Relaxed crystal structures

CoAsO4 (Cmmm), no spin, relaxed in r2SCAN+U:
{"group": "Cmmm", "cell": {"a": 6.189, "b": 5.994, "c": 2.876}, "sites": [["Co", "2a", 0, 0, 0], ["As", "2c", 0.5, 0, 0.5], ["O", "4g", 0.3089, 0, 0], ["O", "4j", 0, 0.2015, 0.5]]}

CoAsO4 (P2/c), no spin, relaxed in r2SCAN+U:
{"group": "P2/c", "cell": {"a": 4.256, "b": 5.237, "c": 4.734, "beta": 91.32}, "sites": [["Co", "2f", 0.5, 0.6442, 0.25], ["As", "2e", 0, 0.1581, 0.25], ["O", "4g", 0.2277, 0.1092, 0.9297], ["O", "4g", 0.2588, 0.3861, 0.4121]]}
